Relaxed structures: P63/mmc MoS2(0001) on P63mc CdS(0001)B

7 cells of MoS2(0001) on 4 of CdS(0001)B, with [1-540] along [11-20]; the film is strained by −1.2% and −1.2% in the plane and +1.1% along its normal. The learned potential PET-MAD placed the film on the substrate, for up to three pairs of terminations. DFT then relaxed up to 6 Å on each side of the interface, with the rest of the substrate held and the rest of the film rigid, and the same atoms of each slab alone.

The interface (28 Cd, 28 Mo and 84 S atoms), relaxed in r2SCAN+rVV10:
140
Lattice="8.2985 0 0 4.1492 7.1867 0 0 0 60.48" pbc="T T F"
Cd 4.296 2.491 7.43
Cd 8.172 2.491 7.43
Cd 6.229 5.843 7.436
S 6.235 0.998 7.476
S 2.083 1.212 7.538
S 3.968 4.913 7.485
S 8.49 4.913 7.488
Cd 6.229 1.141 9.995
Cd 4.1 4.825 10.004
Cd 8.352 4.825 10.007
Cd 2.08 1.206 10.117
S 4.177 2.412 10.874
S 8.28 2.411 10.874
S 6.226 5.973 10.875
S 10.375 5.995 10.94
Cd 4.149 2.396 13.426
Cd 8.298 2.396 13.426
Cd 6.224 5.989 13.426
Cd 10.373 5.989 13.426
S 2.075 1.198 14.265
S 6.224 1.198 14.265
S 4.149 4.791 14.265
S 8.299 4.791 14.265
Cd 2.075 1.198 16.806
Cd 6.224 1.198 16.806
Cd 4.149 4.791 16.806
Cd 8.299 4.791 16.806
S 4.149 2.396 17.646
S 8.298 2.396 17.646
S 6.224 5.989 17.646
S 10.373 5.989 17.646
Cd 4.149 2.396 20.186
Cd 8.298 2.396 20.186
Cd 6.224 5.989 20.186
Cd 10.373 5.989 20.186
S 2.075 1.198 21.026
S 6.224 1.198 21.026
S 4.149 4.791 21.026
S 8.299 4.791 21.026
Cd 2.075 1.198 23.567
Cd 6.224 1.198 23.567
Cd 4.149 4.791 23.567
Cd 8.299 4.791 23.567
S 8.295 2.402 24.348
S 6.228 5.984 24.344
S 10.366 5.984 24.352
S 4.146 2.395 24.514
Cd 6.367 5.884 26.85
Cd 8.25 2.578 26.855
Cd 10.196 5.889 26.86
Cd 4.125 2.382 27.098
S 1.962 1.149 27.75
S 6.269 1.145 27.779
S 4.14 4.871 27.777
S 8.279 4.788 27.99
Cd 12.439 7.175 28.826
S 2.576 1.172 31.32
S 5.523 2.208 31.307
S 8.496 3.225 31.302
S 3.149 4.243 31.31
S 6.123 5.281 31.302
S 9.085 6.309 31.301
S 7.905 0.145 31.365
Mo 4.35 0.832 32.883
Mo 7.301 1.878 32.882
Mo 1.972 2.88 32.885
Mo 4.933 3.914 32.878
Mo 7.903 4.938 32.869
Mo 10.851 5.948 32.883
Mo 5.553 6.988 32.892
S 7.899 0.147 34.44
S 8.491 3.232 34.448
S 6.129 5.273 34.448
S 9.082 6.301 34.448
S 2.573 1.173 34.458
S 5.528 2.206 34.45
S 3.156 4.25 34.452
S 4.345 0.842 37.568
S 7.308 1.869 37.568
S 1.974 2.895 37.568
S 4.937 3.922 37.568
S 7.901 4.949 37.568
S 10.865 5.975 37.568
S 5.53 7.002 37.568
Mo 7.9 0.158 39.134
Mo 2.566 1.184 39.134
Mo 5.529 2.211 39.134
Mo 8.493 3.238 39.134
Mo 3.159 4.264 39.134
Mo 6.122 5.291 39.134
Mo 9.086 6.318 39.134
S 4.345 0.842 40.7
S 7.308 1.869 40.7
S 1.974 2.896 40.7
S 4.937 3.922 40.7
S 7.901 4.949 40.7
S 10.865 5.976 40.7
S 5.53 7.003 40.7
S 7.897 0.158 43.839
S 2.562 1.184 43.839
S 5.526 2.211 43.839
S 8.49 3.238 43.839
S 3.155 4.264 43.839
S 6.119 5.291 43.839
S 9.082 6.318 43.839
Mo 4.341 0.841 45.405
Mo 7.305 1.868 45.405
Mo 1.97 2.895 45.405
Mo 4.934 3.921 45.405
Mo 7.898 4.948 45.405
Mo 10.861 5.975 45.405
Mo 5.527 7.002 45.405
S 7.898 0.157 46.971
S 2.563 1.183 46.971
S 5.527 2.21 46.971
S 8.491 3.237 46.971
S 3.156 4.263 46.971
S 6.12 5.29 46.971
S 9.083 6.317 46.971
S 4.337 0.842 50.022
S 7.301 1.868 50.022
S 1.966 2.895 50.022
S 4.93 3.922 50.022
S 7.893 4.948 50.022
S 10.857 5.975 50.022
S 5.522 7.002 50.022
Mo 7.893 0.156 51.587
Mo 2.558 1.182 51.587
Mo 5.522 2.209 51.587
Mo 8.485 3.236 51.587
Mo 3.151 4.262 51.587
Mo 6.114 5.289 51.587
Mo 9.078 6.316 51.587
S 4.338 0.841 53.153
S 7.301 1.868 53.153
S 1.966 2.895 53.153
S 4.93 3.921 53.153
S 7.894 4.948 53.153
S 10.858 5.975 53.153
S 5.523 7.001 53.153

The strained slab of P63/mmc MoS2(0001) alone (28 Mo and 56 S atoms), relaxed in r2SCAN+rVV10:
84
Lattice="8.2985 0 0 4.1492 7.1867 0 0 0 35.84" pbc="T T F"
S 7.877 0.16 7.038
S 2.543 1.186 7.038
S 5.506 2.213 7.038
S 8.47 3.239 7.038
S 3.135 4.266 7.038
S 6.099 5.293 7.038
S 9.062 6.32 7.037
Mo 4.32 0.843 8.603
Mo 7.284 1.87 8.603
Mo 1.949 2.896 8.603
Mo 4.913 3.923 8.603
Mo 7.876 4.95 8.603
Mo 10.84 5.977 8.603
Mo 5.505 7.003 8.603
S 7.876 0.162 10.167
S 2.541 1.187 10.168
S 5.505 2.215 10.167
S 8.469 3.24 10.167
S 3.133 4.268 10.167
S 6.097 5.294 10.167
S 9.061 6.321 10.168
S 4.318 0.843 13.218
S 7.281 1.869 13.218
S 1.947 2.896 13.218
S 4.91 3.923 13.218
S 7.874 4.949 13.218
S 10.838 5.976 13.218
S 5.503 7.003 13.218
Mo 7.874 0.158 14.784
Mo 2.539 1.185 14.784
Mo 5.503 2.212 14.784
Mo 8.466 3.238 14.784
Mo 3.132 4.265 14.784
Mo 6.095 5.292 14.784
Mo 9.059 6.318 14.784
S 4.318 0.843 16.35
S 7.282 1.87 16.35
S 1.947 2.897 16.35
S 4.91 3.923 16.35
S 7.874 4.95 16.35
S 10.838 5.976 16.35
S 5.503 7.003 16.35
S 7.87 0.158 19.489
S 2.535 1.185 19.489
S 5.499 2.212 19.489
S 8.463 3.238 19.489
S 3.128 4.265 19.489
S 6.092 5.292 19.489
S 9.056 6.318 19.489
Mo 4.314 0.842 21.055
Mo 7.278 1.869 21.055
Mo 1.943 2.896 21.055
Mo 4.907 3.922 21.055
Mo 7.871 4.949 21.055
Mo 10.834 5.976 21.055
Mo 5.5 7.002 21.055
S 7.871 0.158 22.62
S 2.536 1.184 22.62
S 5.5 2.211 22.62
S 8.464 3.237 22.62
S 3.129 4.264 22.62
S 6.093 5.291 22.62
S 9.056 6.318 22.62
S 4.31 0.842 25.672
S 7.274 1.869 25.672
S 1.939 2.896 25.672
S 4.903 3.922 25.672
S 7.866 4.949 25.672
S 10.83 5.976 25.672
S 5.495 7.002 25.672
Mo 7.866 0.156 27.237
Mo 2.531 1.183 27.237
Mo 5.495 2.21 27.237
Mo 8.458 3.236 27.237
Mo 3.124 4.263 27.237
Mo 6.087 5.29 27.237
Mo 9.051 6.316 27.237
S 4.311 0.842 28.803
S 7.274 1.869 28.803
S 1.94 2.895 28.803
S 4.903 3.922 28.803
S 7.867 4.949 28.803
S 10.831 5.975 28.803
S 5.496 7.002 28.803

The interface (28 Cd, 28 Mo and 84 S atoms), relaxed in r2SCAN+rVV10:
140
Lattice="8.2985 0 0 4.1492 7.1867 0 0 0 61.44" pbc="T T F"
S 6.231 3.59 6.877
Cd 6.233 1.442 8.374
Cd 4.374 4.672 8.366
Cd 8.091 4.669 8.36
S 10.378 5.995 8.962
Cd 2.078 1.209 9.396
S 4.162 2.407 9.529
S 8.299 2.41 9.534
S 6.234 5.991 9.526
Cd 10.372 5.987 11.635
Cd 4.175 2.408 12.044
Cd 8.274 2.408 12.047
Cd 6.224 5.958 12.041
S 2.075 1.198 12.771
S 6.224 1.198 12.771
S 4.149 4.791 12.771
S 8.299 4.791 12.771
Cd 2.075 1.198 15.312
Cd 6.224 1.198 15.312
Cd 4.149 4.791 15.312
Cd 8.299 4.791 15.312
S 4.149 2.396 16.151
S 8.298 2.396 16.151
S 6.224 5.989 16.151
S 10.373 5.989 16.151
Cd 4.149 2.396 18.692
Cd 8.298 2.396 18.692
Cd 6.224 5.989 18.692
Cd 10.373 5.989 18.692
S 2.075 1.198 19.532
S 6.224 1.198 19.532
S 4.149 4.791 19.532
S 8.299 4.791 19.532
Cd 2.075 1.198 22.072
Cd 6.224 1.198 22.072
Cd 4.149 4.791 22.072
Cd 8.299 4.791 22.072
S 4.149 2.396 22.912
S 8.298 2.396 22.912
S 6.224 5.989 22.912
S 10.373 5.989 22.912
Cd 4.132 2.395 25.445
Cd 8.275 2.392 25.445
Cd 6.211 5.981 25.445
Cd 10.357 5.982 25.439
S 2.057 1.195 26.196
S 6.203 1.181 26.295
S 4.127 4.795 26.299
S 8.295 4.792 26.302
Cd 2.039 1.197 28.731
Cd 6.181 1.643 28.788
Cd 4.516 4.567 28.796
Cd 7.879 4.557 28.793
S 8.325 2.342 29.733
S 4.041 2.358 29.732
S 6.201 6.07 29.734
S 3.743 0.875 32.819
S 6.705 1.907 32.819
S 9.685 2.939 32.82
S 4.34 3.972 32.82
S 7.312 4.985 32.821
S 10.268 6.016 32.809
S 4.928 7.051 32.817
Mo 5.524 0.539 34.384
Mo 8.49 1.573 34.382
Mo 3.16 2.594 34.384
Mo 6.119 3.622 34.383
Mo 9.087 4.648 34.387
Mo 3.747 5.68 34.385
Mo 6.709 6.699 34.383
S 3.745 0.88 35.952
S 6.71 1.91 35.95
S 9.68 2.935 35.953
S 4.342 3.966 35.952
S 7.305 4.988 35.952
S 10.268 6.018 35.953
S 4.932 7.047 35.952
S 5.53 0.54 39.061
S 8.494 1.567 39.061
S 3.159 2.593 39.061
S 6.123 3.62 39.061
S 9.087 4.647 39.061
S 3.752 5.673 39.061
S 6.716 6.7 39.061
Mo 3.751 0.882 40.627
Mo 6.715 1.909 40.627
Mo 9.679 2.936 40.627
Mo 4.344 3.962 40.627
Mo 7.308 4.989 40.627
Mo 10.271 6.016 40.627
Mo 4.937 7.042 40.627
S 5.53 0.54 42.193
S 8.494 1.567 42.193
S 3.159 2.594 42.193
S 6.123 3.62 42.193
S 9.087 4.647 42.193
S 3.752 5.674 42.193
S 6.716 6.7 42.193
S 3.748 0.882 45.332
S 6.711 1.909 45.332
S 9.675 2.935 45.332
S 4.34 3.962 45.332
S 7.304 4.989 45.332
S 10.268 6.015 45.332
S 4.933 7.042 45.332
Mo 5.527 0.539 46.898
Mo 8.49 1.566 46.898
Mo 3.156 2.593 46.898
Mo 6.119 3.619 46.898
Mo 9.083 4.646 46.898
Mo 3.748 5.673 46.898
Mo 6.712 6.699 46.898
S 3.749 0.881 48.464
S 6.712 1.908 48.464
S 9.676 2.935 48.464
S 4.341 3.961 48.464
S 7.305 4.988 48.464
S 10.269 6.015 48.464
S 4.934 7.041 48.464
S 5.522 0.539 51.515
S 8.486 1.566 51.515
S 3.151 2.593 51.515
S 6.115 3.619 51.515
S 9.079 4.646 51.515
S 3.744 5.673 51.515
S 6.708 6.699 51.515
Mo 3.743 0.88 53.081
Mo 6.707 1.907 53.081
Mo 9.671 2.933 53.081
Mo 4.336 3.96 53.081
Mo 7.3 4.987 53.081
Mo 10.264 6.013 53.081
Mo 4.929 7.04 53.081
S 5.523 0.539 54.646
S 8.487 1.566 54.646
S 3.152 2.592 54.646
S 6.116 3.619 54.646
S 9.079 4.646 54.646
S 3.745 5.672 54.646
S 6.708 6.699 54.646
